Relaxed crystal structures

PdO (P42/mmc), relaxed in PBE:
{"group": "P4_2/mmc", "cell": {"a": 3.091, "c": 5.399}, "sites": [["Pd", "2c", 0, 0.5, 0], ["O", "2e", 0, 0, 0.25]]}

Sr3TeO6 (P21/c), relaxed in PBE:
{"group": "P2_1/n", "cell": {"a": 5.918, "b": 6.111, "c": 8.474, "beta": 89.79}, "sites": [["Te", "2a", 0, 0, 0], ["Sr", "2d", 0, 0, 0.5], ["Sr", "4e", 0.5133, 0.9535, 0.247], ["O", "4e", 0.0993, 0.0452, 0.2188], ["O", "4e", 0.7324, 0.1788, 0.0444], ["O", "4e", 0.1713, 0.2632, 0.9375]]}

Sr3TcO6 (P21/c), relaxed in PBE:
{"group": "P2_1/n", "cell": {"a": 5.837, "b": 6.087, "c": 8.384, "beta": 89.55}, "sites": [["Tc", "2a", 0, 0, 0], ["Sr", "2d", 0, 0, 0.5], ["Sr", "4e", 0.5152, 0.9471, 0.2464], ["O", "4e", 0.1005, 0.0432, 0.2172], ["O", "4e", 0.7325, 0.1751, 0.0455], ["O", "4e", 0.1683, 0.2629, 0.9368]]}

Sr3Cr2O8 (R-3m), relaxed in PBE:
{"group": "R-3m", "cell": {"a": 5.629, "c": 20.271}, "sites": [["Sr", "3a", 0, 0, 0], ["Sr", "6c", 0, 0, 0.2032], ["Cr", "6c", 0, 0, 0.4059], ["O", "6c", 0, 0, 0.3227], ["O", "18h", 0.8348, 0.1652, 0.4347]]}

Sr2TeO5 (C2/m), relaxed in PBE:
{"group": "C2/m", "cell": {"a": 12.495, "b": 5.705, "c": 7.192, "beta": 116.82}, "sites": [["Sr", "4i", 0.3338, 0, 0.7306], ["Sr", "4i", 0.0352, 0, 0.7619], ["Te", "4i", 0.311, 0, 0.2248], ["O", "4e", 0.25, 0.25, 0], ["O", "8j", 0.3588, 0.2483, 0.4237], ["O", "4i", 0.4486, 0, 0.1711], ["O", "4i", 0.1455, 0, 0.1834]]}

Sr3TeO6 (R-3), relaxed in PBE:
{"group": "R-3", "cell": {"a": 9.947, "c": 11.679}, "sites": [["Te", "3a", 0, 0, 0], ["Te", "3b", 0, 0, 0.5], ["Sr", "18f", 0.0374, 0.2678, 0.2093], ["O", "18f", 0.0279, 0.1789, 0.4073], ["O", "18f", 0.1712, 0.1459, 0.0996]]}

Sr3TeO6 (R-3), relaxed in PBE:
{"group": "R-3", "cell": {"a": 6.103, "c": 14.384}, "sites": [["Sr", "3a", 0, 0, 0], ["Sr", "6c", 0, 0, 0.2633], ["Te", "3b", 0, 0, 0.5], ["O", "18f", 0.0504, 0.2827, 0.5796]]}
